Relaxed structures: P63/mmc V2GaC(10-10) on P-4m2 AlInAs2(100) [zincblende (110)]

2 cells of V2GaC(10-10) on 3 of AlInAs2(100), with [1-210] along [001]; the film is strained by +1.3% and −2.6% in the plane and +1.1% along its normal. The learned potential PET-MAD placed the film on the substrate, for up to three pairs of terminations. DFT then relaxed up to 6 Å on each side of the interface, with the rest of the substrate held and the rest of the film rigid, and the same atoms of each slab alone.

The interface (18 Al, 36 As, 20 C, 20 Ga, 18 In and 40 V atoms), relaxed in r2SCAN+rVV10:
152
Lattice="0 5.8982 0 -12.4194 0 0 0 0 50.4" pbc="T T F"
As -10.351 4.077 6.585
As -6.212 4.077 6.585
As -2.072 4.077 6.585
In -8.281 5.458 7.239
In -4.142 5.458 7.239
In -0.002 5.458 7.239
As -8.278 1.599 8.831
As -4.139 1.599 8.831
As 0.001 1.599 8.831
Al -10.348 2.947 8.766
Al -6.208 2.947 8.766
Al -2.068 2.947 8.766
As -10.346 4.267 10.888
As -6.206 4.267 10.888
As -2.066 4.267 10.888
In -12.415 5.884 10.926
In -8.275 5.884 10.926
In -4.136 5.884 10.926
As -8.28 1.601 12.972
As -4.14 1.601 12.972
As 0 1.601 12.972
Al -10.35 2.949 12.972
Al -6.21 2.949 12.972
Al -2.07 2.949 12.972
In -8.28 0 15.042
In -4.14 0 15.042
In 0 0 15.042
As -10.35 4.297 15.042
As -6.21 4.297 15.042
As -2.07 4.297 15.042
As -8.28 1.601 17.111
As -4.14 1.601 17.111
As 0 1.601 17.111
Al -10.35 2.949 17.111
Al -6.21 2.949 17.111
Al -2.07 2.949 17.111
In -8.28 0 19.181
In -4.14 0 19.181
In 0 0 19.181
As -10.35 4.297 19.181
As -6.21 4.297 19.181
As -2.07 4.297 19.181
As -8.28 1.601 21.251
As -4.14 1.601 21.251
As 0 1.601 21.251
Al -10.35 2.949 21.251
Al -6.21 2.949 21.251
Al -2.07 2.949 21.251
In -8.28 0 23.321
In -4.14 0 23.321
In 0 0 23.321
As -10.35 4.297 23.321
As -6.21 4.297 23.321
As -2.07 4.297 23.321
Al -2.074 2.871 25.308
As -12.369 1.617 25.369
As -4.198 1.616 25.37
Al -10.272 2.962 25.427
Al -6.294 2.962 25.427
As -8.283 1.512 25.48
As -2.077 4.349 27.235
In -12.291 5.738 27.27
In -4.282 5.739 27.274
As -10.239 4.202 27.588
As -6.335 4.204 27.587
In -8.287 0.12 27.769
Al -2.073 2.826 29.099
As -4.113 1.418 29.393
As -0.04 1.413 29.391
Al -10.344 2.804 29.714
Al -6.236 2.807 29.712
As -8.289 1.429 30.076
Ga -2.089 4.724 30.791
Ga -2.089 1.544 31.479
V -12.406 3.078 31.454
V -4.191 3.08 31.457
V -12.404 0.145 31.568
V -4.193 0.144 31.569
C -11.251 1.611 32.225
C -5.346 1.611 32.224
C -11.266 4.564 32.177
C -5.333 4.564 32.178
V -10.294 0.136 33.13
V -6.306 0.138 33.128
V -10.313 3.094 33.108
V -6.286 3.094 33.108
Ga -2.09 3.226 33.323
Ga -2.089 0.016 33.417
Ga -8.3 1.63 33.919
Ga -8.3 4.547 33.905
V -4.143 1.613 33.952
V -0.037 1.612 33.952
V -12.402 4.564 33.988
V -4.198 4.565 33.988
C -11.36 0.148 34.821
C -5.24 0.149 34.82
C -11.353 3.078 34.814
C -5.247 3.079 34.814
V -10.317 1.614 35.681
V -6.283 1.615 35.681
Ga -2.09 1.619 35.684
V -10.306 4.559 35.681
V -6.294 4.56 35.681
Ga -2.09 4.546 35.764
Ga -8.3 0.137 36.494
V -4.134 0.137 36.486
V -0.046 0.135 36.487
Ga -8.3 3.083 36.51
V -4.135 3.085 36.485
V -0.046 3.084 36.486
C -11.404 1.61 37.366
C -5.195 1.613 37.365
C -11.404 4.559 37.366
C -5.195 4.562 37.365
V -10.341 0.136 38.213
V -6.259 0.137 38.213
Ga -2.091 0.139 38.204
V -10.341 3.085 38.213
V -6.259 3.086 38.213
Ga -2.091 3.088 38.204
V -4.09 1.612 39.023
V -0.092 1.611 39.023
V -4.09 4.561 39.023
V -0.092 4.56 39.023
Ga -8.298 1.612 39.062
Ga -8.298 4.561 39.062
C -11.458 0.137 39.879
C -5.142 0.139 39.878
C -11.458 3.086 39.879
C -5.142 3.088 39.878
V -10.364 1.61 40.73
V -6.235 1.612 40.732
V -10.364 4.559 40.73
V -6.235 4.561 40.732
Ga -2.091 1.614 40.805
Ga -2.091 4.563 40.805
Ga -8.298 0.137 41.475
Ga -8.298 3.086 41.475
V -4.095 0.137 41.565
V -0.085 0.137 41.566
V -4.095 3.086 41.565
V -0.085 3.086 41.566
C -11.541 1.612 42.511
C -5.057 1.613 42.511
C -11.541 4.561 42.511
C -5.057 4.562 42.511
V -10.339 0.138 43.039
V -6.261 0.139 43.04
V -10.339 3.087 43.039
V -6.261 3.088 43.04
Ga -8.301 1.616 43.853
Ga -8.301 4.566 43.853

The strained slab of P63/mmc V2GaC(10-10) alone (20 C, 20 Ga and 40 V atoms), relaxed in r2SCAN+rVV10:
80
Lattice="0 5.8982 0 -12.4194 0 0 0 0 26.88" pbc="T T F"
Ga -2.095 1.538 6.741
Ga -2.095 4.487 6.741
V -4.07 0.064 7.71
V -0.12 0.063 7.71
V -4.07 3.013 7.71
V -0.12 3.012 7.71
C -11.336 1.537 8.241
C -5.274 1.538 8.241
C -11.336 4.486 8.241
C -5.274 4.487 8.241
V -10.367 0.062 9.191
V -6.242 0.063 9.191
V -10.367 3.011 9.191
V -6.242 3.012 9.191
Ga -2.095 0.061 9.326
Ga -2.095 3.011 9.326
Ga -8.305 1.537 9.912
Ga -8.305 4.486 9.912
V -4.176 1.537 10.077
V -0.014 1.536 10.077
V -4.176 4.486 10.077
V -0.014 4.485 10.077
C -11.354 0.062 10.912
C -5.255 0.062 10.912
C -11.354 3.011 10.912
C -5.255 3.012 10.912
Ga -2.095 1.537 11.73
Ga -2.095 4.486 11.73
V -10.306 1.536 11.762
V -6.304 1.537 11.762
V -10.306 4.486 11.762
V -6.304 4.486 11.762
Ga -8.305 0.062 12.577
V -4.137 0.063 12.568
V -0.053 0.061 12.568
Ga -8.305 3.011 12.577
V -4.137 3.012 12.568
V -0.053 3.011 12.568
C -11.409 1.536 13.444
C -5.2 1.538 13.443
C -11.409 4.485 13.444
C -5.2 4.487 13.443
V -10.346 0.061 14.291
V -6.264 0.062 14.291
Ga -2.096 0.064 14.281
V -10.346 3.01 14.291
V -6.264 3.011 14.291
Ga -2.096 3.013 14.281
Ga -8.303 1.537 15.139
V -4.094 1.537 15.101
V -0.097 1.536 15.1
Ga -8.303 4.486 15.139
V -4.094 4.486 15.101
V -0.097 4.485 15.1
C -11.463 0.062 15.956
C -5.147 0.064 15.956
C -11.463 3.011 15.956
C -5.147 3.013 15.956
V -10.369 1.535 16.808
V -6.239 1.537 16.81
V -10.369 4.484 16.808
V -6.239 4.487 16.81
Ga -2.096 1.539 16.882
Ga -2.096 4.488 16.882
Ga -8.303 0.062 17.552
V -4.099 0.062 17.643
V -0.09 0.062 17.644
Ga -8.303 3.011 17.552
V -4.099 3.011 17.643
V -0.09 3.011 17.644
C -11.545 1.537 18.588
C -5.062 1.538 18.588
C -11.545 4.486 18.588
C -5.062 4.487 18.588
V -10.344 0.063 19.117
V -6.265 0.064 19.117
V -10.344 3.012 19.117
V -6.265 3.013 19.117
Ga -8.306 1.542 19.931
Ga -8.306 4.491 19.931

The interface (18 Al, 36 As, 20 C, 20 Ga, 18 In and 40 V atoms), relaxed in r2SCAN+rVV10:
152
Lattice="0 5.8982 0 -12.4194 0 0 0 0 51.2" pbc="T T F"
As -8.284 1.471 6.863
As -4.144 1.471 6.863
As -0.004 1.471 6.863
Al -10.353 2.555 7.606
Al -6.213 2.555 7.606
Al -2.074 2.555 7.606
In -12.418 0.035 9.094
In -8.278 0.035 9.094
In -4.138 0.035 9.094
As -10.349 4.321 9.273
As -6.209 4.321 9.273
As -2.07 4.321 9.273
As -8.28 1.577 11.26
As -4.14 1.577 11.26
As 0 1.577 11.26
Al -10.35 2.933 11.315
Al -6.21 2.933 11.315
Al -2.07 2.933 11.315
In -8.28 0 13.358
In -4.14 0 13.358
In 0 0 13.358
As -10.35 4.297 13.358
As -6.21 4.297 13.358
As -2.07 4.297 13.358
As -8.28 1.601 15.428
As -4.14 1.601 15.428
As 0 1.601 15.428
Al -10.35 2.949 15.428
Al -6.21 2.949 15.428
Al -2.07 2.949 15.428
In -8.28 0 17.498
In -4.14 0 17.498
In 0 0 17.498
As -10.35 4.297 17.498
As -6.21 4.297 17.498
As -2.07 4.297 17.498
As -8.28 1.601 19.568
As -4.14 1.601 19.568
As 0 1.601 19.568
Al -10.35 2.949 19.568
Al -6.21 2.949 19.568
Al -2.07 2.949 19.568
In -8.28 0 21.638
In -4.14 0 21.638
In 0 0 21.638
As -10.35 4.297 21.638
As -6.21 4.297 21.638
As -2.07 4.297 21.638
As -8.28 1.601 23.707
As -4.14 1.601 23.707
As 0 1.601 23.707
Al -10.35 2.949 23.707
Al -6.21 2.949 23.707
Al -2.07 2.949 23.707
As -10.416 4.316 25.747
As -6.15 4.316 25.747
In -8.283 5.813 25.683
In -4.074 0.041 25.836
In -0.072 0.041 25.835
As -2.073 4.257 25.814
As -8.285 1.658 27.644
Al -10.447 2.87 27.728
Al -6.122 2.869 27.726
As -4.085 1.536 28
As -0.067 1.538 27.997
Al -2.077 3.036 27.995
In -8.282 5.684 29.384
As -10.379 4.089 29.865
As -6.192 4.083 29.865
As -2.077 4.071 30.234
In -4.043 5.82 30.174
In -0.115 5.823 30.168
Ga -8.296 1.551 31.399
Ga -8.295 4.267 31.877
V -10.396 5.797 31.971
V -6.194 5.796 31.969
V -10.409 2.891 32.063
V -6.181 2.892 32.063
C -11.519 1.403 32.711
C -5.073 1.402 32.711
C -11.549 4.345 32.748
C -5.042 4.344 32.749
V -4.105 5.829 33.632
V -0.067 5.829 33.631
V -4.093 2.865 33.657
V -0.08 2.865 33.655
Ga -8.296 0.024 33.802
Ga -8.296 2.798 33.92
Ga -2.086 1.385 34.414
Ga -2.086 4.355 34.418
V -10.383 1.401 34.505
V -6.21 1.4 34.505
V -10.354 4.35 34.479
V -6.239 4.349 34.479
C -11.437 2.88 35.343
C -5.156 2.879 35.343
C -11.446 5.819 35.334
C -5.147 5.818 35.334
V -4.098 1.396 36.201
V -0.075 1.397 36.2
V -4.104 4.35 36.2
Ga -8.296 4.358 36.206
V -0.069 4.351 36.199
Ga -8.296 1.38 36.269
V -10.338 2.872 37.01
V -6.255 2.87 37.01
Ga -2.087 2.873 37.007
V -10.34 5.82 37.009
V -6.253 5.819 37.01
Ga -2.087 5.819 37.025
C -11.401 1.399 37.886
C -5.191 1.397 37.887
C -11.401 4.348 37.886
C -5.191 4.346 37.887
Ga -8.297 2.874 38.725
V -4.128 2.871 38.734
V -0.046 2.872 38.734
Ga -8.297 5.823 38.725
V -4.128 5.821 38.734
V -0.046 5.821 38.734
V -10.296 1.398 39.544
V -6.298 1.397 39.544
V -10.296 4.347 39.544
V -6.298 4.346 39.544
Ga -2.085 1.398 39.582
Ga -2.085 4.347 39.582
C -11.349 2.874 40.399
C -5.245 2.872 40.4
C -11.349 5.823 40.399
C -5.245 5.821 40.4
Ga -8.298 1.4 41.325
V -4.151 1.396 41.251
V -0.021 1.398 41.253
Ga -8.298 4.349 41.325
V -4.151 4.345 41.251
V -0.021 4.348 41.253
Ga -2.085 2.872 41.996
Ga -2.085 5.821 41.996
V -10.301 2.872 42.086
V -6.291 2.872 42.087
V -10.301 5.821 42.086
V -6.291 5.821 42.087
C -11.263 1.399 43.032
C -5.327 1.398 43.032
C -11.263 4.348 43.032
C -5.327 4.347 43.032
V -4.126 2.873 43.56
V -0.047 2.874 43.56
V -4.126 5.822 43.56
V -0.047 5.823 43.56
Ga -2.088 1.403 44.374
Ga -2.088 4.352 44.374
